Relaxed surfaces of PdLiMg2 (Fm-3m)

Miller indices refer to the conventional cell with roughly a = 6.4 Å. A slab's termination, or an adsorbate's site, needn't be the most stable one. Unless it was free, the lattice is the bulk crystal's, which may come from another functional.

A (111) slab (8 Li, 16 Mg and 8 Pd atoms), relaxed in r2SCAN:
32
Lattice="4.5588 0 0 0 7.896 0 0 0 29.2089" pbc="T T F"
Li 0 2.73 7.121
Mg 0 5.456 8.149
Mg 2.279 1.15 8.186
Pd 2.279 3.89 8.941
Pd 0 0.064 9.201
Mg 0 2.688 9.928
Mg 2.279 6.535 9.898
Li 2.279 1.286 10.926
Li 0 5.303 10.926
Mg 2.279 3.945 11.755
Mg 0 0.005 11.882
Pd 0 2.647 12.72
Pd 2.279 6.568 12.732
Mg 2.279 1.315 13.698
Mg 0 5.266 13.688
Li 2.279 3.948 14.534
Li 0 0 14.675
Mg 0 2.633 15.511
Mg 2.279 6.578 15.521
Pd 2.279 1.301 16.489
Pd 0 5.276 16.477
Mg 2.279 3.943 17.327
Mg 0 0.003 17.454
Li 0 2.662 18.283
Li 2.279 6.541 18.283
Mg 2.279 1.26 19.281
Mg 0 5.31 19.311
Pd 2.279 3.884 20.007
Pd 0 0.058 20.268
Mg 0 2.798 21.023
Mg 2.279 6.388 21.06
Li 2.279 1.218 22.088

A (111) slab (4 Li, 8 Mg and 4 Pd atoms), relaxed in r2SCAN with the first 6 atoms held:
16
Lattice="4.5588 0 0 -2.2794 3.948 0 0 0 28.2784" pbc="T T F"
Pd 0 2.632 11.813
Mg 2.279 1.316 12.743
Li 0 0 13.674
Mg 0 2.632 14.604
Pd 2.279 1.316 15.535
Mg 0 0 16.466
Mg 2.279 1.316 7.239
Pd 0 0 8.242
Mg 0 2.632 8.927
Li 2.279 1.316 9.971
Mg 0 0 10.909
Li 0 2.632 17.311
Mg 2.279 1.316 18.332
Pd 0 0 19.296
Mg 0 2.632 20.02
Li 2.279 1.316 21.232

A (110) slab (7 Li, 14 Mg and 7 Pd atoms), relaxed in r2SCAN:
28
Lattice="4.5588 0 0 0 6.4471 0 0 0 27.9963" pbc="T T F"
Li 0 3.224 7.07
Mg 2.279 1.5 7.161
Mg 2.279 4.947 7.161
Pd 0 0 7.415
Pd 2.279 3.224 9.338
Li 2.279 0 9.475
Mg 0 1.638 9.479
Mg 0 4.809 9.479
Pd 0 0 11.737
Mg 2.279 1.628 11.713
Li 0 3.224 11.744
Mg 2.279 4.819 11.713
Li 2.279 0 13.998
Mg 0 1.617 13.998
Pd 2.279 3.224 13.998
Mg 0 4.83 13.998
Pd 0 0 16.26
Mg 2.279 1.628 16.284
Li 0 3.224 16.252
Mg 2.279 4.819 16.284
Li 2.279 0 18.522
Mg 0 1.638 18.518
Mg 0 4.809 18.518
Pd 2.279 3.224 18.658
Pd 0 0 20.582
Mg 2.279 1.5 20.835
Mg 2.279 4.947 20.835
Li 0 3.224 20.926

A (331) slab (14 Li, 28 Mg and 14 Pd atoms), relaxed in r2SCAN:
56
Lattice="9.1176 0 0 2.2794 9.9356 0 0 0 24.6734" pbc="T T F"
Li 4.553 3.14 7.161
Mg 2.08 1.635 7.651
Mg 7.043 1.666 7.656
Pd 4.55 0.269 8.092
Pd 9.115 0.008 8.2
Mg 9.038 8.586 8.24
Mg 4.63 8.543 8.26
Li 2.242 6.819 8.43
Li 6.872 6.641 8.476
Mg 9.139 5 8.967
Mg 4.538 5.218 9.122
Pd 2.33 3.658 9.446
Pd 6.792 3.69 9.448
Mg 9.119 2.133 9.824
Mg 4.567 2.168 9.837
Li 2.291 0.568 10.194
Li 6.835 0.595 10.211
Mg 6.845 8.863 10.445
Mg 2.274 8.849 10.525
Pd 9.113 7.249 10.682
Pd 4.563 7.314 10.808
Mg 2.263 5.751 11.197
Mg 6.849 5.756 11.233
Li 9.129 4.201 11.644
Li 4.543 4.23 11.662
Mg 2.273 2.65 11.997
Mg 6.843 2.693 12.02
Pd 4.572 1.042 12.319
Pd 9.104 1.05 12.354
Mg 9.112 9.334 12.654
Mg 4.565 9.378 12.677
Li 2.295 7.797 13.011
Li 6.826 7.826 13.029
Mg 9.106 6.272 13.44
Mg 4.575 6.277 13.476
Pd 2.275 4.713 13.865
Pd 6.843 4.778 13.991
Mg 4.564 3.179 14.148
Mg 9.11 3.165 14.228
Li 2.268 1.523 14.479
Li 6.841 1.497 14.462
Mg 2.271 9.86 14.837
Mg 6.836 9.894 14.85
Pd 9.164 8.337 15.226
Pd 4.509 8.369 15.227
Mg 2.3 6.809 15.551
Mg 6.817 7.027 15.707
Li 4.596 5.209 16.243
Li 9.084 5.387 16.198
Mg 6.918 3.442 16.433
Mg 2.208 3.485 16.413
Pd 4.562 2.084 16.474
Pd 9.127 1.823 16.582
Mg 6.634 0.426 17.017
Mg 2.479 0.457 17.023
Li 2.285 8.887 17.512

A (100) slab (5 Li, 10 Mg and 5 Pd atoms), relaxed in r2SCAN with the first 8 atoms held:
20
Lattice="4.5588 0 0 0 4.5588 0 0 0 28.8259" pbc="T T F"
Li 0 0 11.995
Pd 2.279 2.279 11.995
Mg 2.279 0 13.607
Mg 0 2.279 13.607
Pd 0 0 15.219
Li 2.279 2.279 15.219
Mg 2.279 0 16.831
Mg 0 2.279 16.831
Mg 2.279 0 7.208
Mg 0 2.279 7.208
Pd 0 0 8.691
Li 2.279 2.279 8.831
Mg 2.279 0 10.392
Mg 0 2.279 10.392
Pd 2.279 2.279 18.405
Li 0 0 18.482
Mg 2.279 0 20.072
Mg 0 2.279 20.072
Pd 0 0 21.379
Li 2.279 2.279 22.091

A (311) slab (14 Li, 28 Mg and 14 Pd atoms), relaxed in r2SCAN:
56
Lattice="7.896 0 0 2.632 8.7294 0 0 0 27.9271" pbc="T T F"
Li 4.763 3.323 6.871
Mg 6.56 0.479 7.738
Mg 7.799 4.709 7.724
Pd 4.09 1.234 8.465
Pd 5.339 5.445 8.463
Mg 1.415 1.991 8.597
Mg 2.695 6.295 8.582
Li 6.44 2.823 9.147
Li 7.783 7.174 9.053
Mg 5.186 7.96 9.42
Mg 3.858 3.599 9.63
Pd 9.17 4.384 10.024
Pd 2.631 8.725 10.005
Mg 5.314 0.767 10.686
Mg 6.615 5.159 10.691
Li 2.67 1.522 11.034
Li 3.998 5.989 11.03
Mg 7.918 2.373 11.511
Mg 9.222 6.745 11.511
Pd 5.266 3.172 12.034
Pd 6.558 7.548 12.005
Mg 2.623 3.974 12.477
Mg 3.932 8.335 12.479
Li 6.627 0.391 13.055
Li 7.944 4.741 13.057
Mg 3.942 1.192 13.497
Mg 5.262 5.556 13.51
Pd 1.316 1.984 13.964
Pd 2.632 6.349 13.964
Mg 6.586 2.776 14.43
Mg 7.898 7.142 14.417
Li 3.901 3.577 14.872
Li 5.217 7.956 14.87
Mg 1.332 4.362 15.448
Mg 2.641 8.723 15.45
Pd 5.262 0.796 15.893
Pd 6.602 5.15 15.922
Mg 2.61 1.595 16.416
Mg 3.938 5.953 16.416
Li 7.858 2.446 16.894
Li 9.162 6.709 16.897
Mg 5.214 3.201 17.242
Mg 6.545 7.538 17.236
Pd 2.633 3.972 17.922
Pd 3.99 8.313 17.903
Mg 6.67 0.369 18.297
Mg 7.974 4.737 18.507
Li 4.088 1.144 18.78
Li 5.377 5.524 18.875
Mg 1.217 1.977 19.33
Mg 2.569 6.402 19.345
Pd 6.438 2.733 19.462
Pd 7.821 7.252 19.464
Mg 3.968 3.489 20.189
Mg 5.361 7.988 20.203
Li 5.765 0.645 21.056

A (310) slab (11 Li, 22 Mg and 11 Pd atoms), relaxed in r2SCAN:
44
Lattice="6.4471 0 0 0 10.1937 0 0 0 24.5137" pbc="T T F"
Li 3.224 1.151 6.664
Mg 1.626 5.072 7.287
Mg 4.821 5.072 7.287
Pd 0 0.028 7.507
Li 0 2.651 7.585
Mg 1.613 8.236 8.137
Mg 4.834 8.236 8.137
Pd 3.224 3.186 8.332
Pd 0 6.198 9.115
Mg 1.683 1.054 9.232
Mg 4.764 1.054 9.232
Li 3.224 6.17 9.297
Mg 1.539 4.068 10.203
Mg 4.908 4.068 10.203
Pd 3.224 9.118 10.24
Li 0 9.231 10.162
Mg 1.571 7.133 11.228
Mg 4.876 7.133 11.228
Pd 0 2.031 11.262
Li 3.224 2.114 11.293
Mg 1.624 0 12.257
Mg 4.824 0 12.257
Li 0 5.097 12.257
Pd 3.224 5.097 12.257
Li 3.224 8.08 13.22
Mg 1.571 3.06 13.285
Mg 4.876 3.06 13.285
Pd 0 8.163 13.251
Pd 3.224 1.076 14.274
Mg 1.539 6.125 14.311
Mg 4.908 6.125 14.311
Li 0 0.963 14.352
Li 3.224 4.024 15.217
Mg 1.683 9.14 15.282
Mg 4.764 9.14 15.282
Pd 0 3.995 15.399
Pd 3.224 7.008 16.182
Mg 1.613 1.957 16.377
Mg 4.834 1.957 16.377
Li 0 7.543 16.929
Pd 0 10.166 17.007
Mg 1.626 5.122 17.226
Mg 4.821 5.122 17.226
Li 3.224 9.042 17.849

A (210) slab (16 Li, 32 Mg and 16 Pd atoms), relaxed in r2SCAN:
64
Lattice="6.4471 0 0 0 14.4161 0 0 0 25.8529" pbc="T T F"
Mg 1.581 6.518 7.317
Mg 4.866 6.518 7.317
Li 0 12.598 7.605
Li 3.224 4.222 7.721
Pd 0 4.452 8.105
Pd 3.224 11.534 8.249
Mg 1.502 2.149 8.61
Mg 4.945 2.149 8.61
Mg 1.613 9.479 8.604
Mg 4.834 9.479 8.604
Li 3.224 14.159 8.732
Pd 3.224 7.313 9.279
Pd 0 0.042 9.471
Li 0 7.267 9.454
Mg 1.66 5.075 10.066
Mg 4.787 5.075 10.066
Mg 1.556 12.276 10.112
Mg 4.891 12.276 10.112
Pd 3.224 2.885 10.686
Li 0 2.926 10.789
Pd 0 10.058 10.799
Li 3.224 10.155 10.755
Mg 1.672 0.699 11.418
Mg 4.775 0.699 11.418
Mg 1.646 7.947 11.503
Mg 4.801 7.947 11.503
Pd 0 5.778 12.167
Li 3.224 5.789 12.253
Li 0 13.038 12.276
Pd 3.224 12.97 12.295
Mg 1.634 3.6 12.898
Mg 4.813 3.6 12.898
Mg 1.59 10.817 12.955
Mg 4.857 10.817 12.955
Pd 0 1.446 13.558
Li 3.224 1.378 13.577
Li 0 8.627 13.6
Pd 3.224 8.638 13.686
Mg 1.577 6.469 14.35
Mg 4.87 6.469 14.35
Mg 1.551 13.717 14.435
Mg 4.896 13.717 14.435
Li 0 4.261 15.098
Pd 3.224 4.358 15.054
Li 3.224 11.49 15.064
Pd 0 11.531 15.167
Mg 1.667 2.14 15.74
Mg 4.78 2.14 15.74
Mg 1.564 9.341 15.787
Mg 4.883 9.341 15.787
Li 3.224 7.149 16.399
Pd 3.224 14.374 16.382
Pd 0 7.103 16.574
Li 0 0.257 17.121
Mg 1.61 4.937 17.249
Mg 4.837 4.937 17.249
Mg 1.721 12.267 17.243
Mg 4.726 12.267 17.243
Pd 0 2.882 17.604
Pd 3.224 9.964 17.748
Li 0 10.195 18.131
Li 3.224 1.818 18.248
Mg 1.642 7.898 18.536
Mg 4.805 7.898 18.536
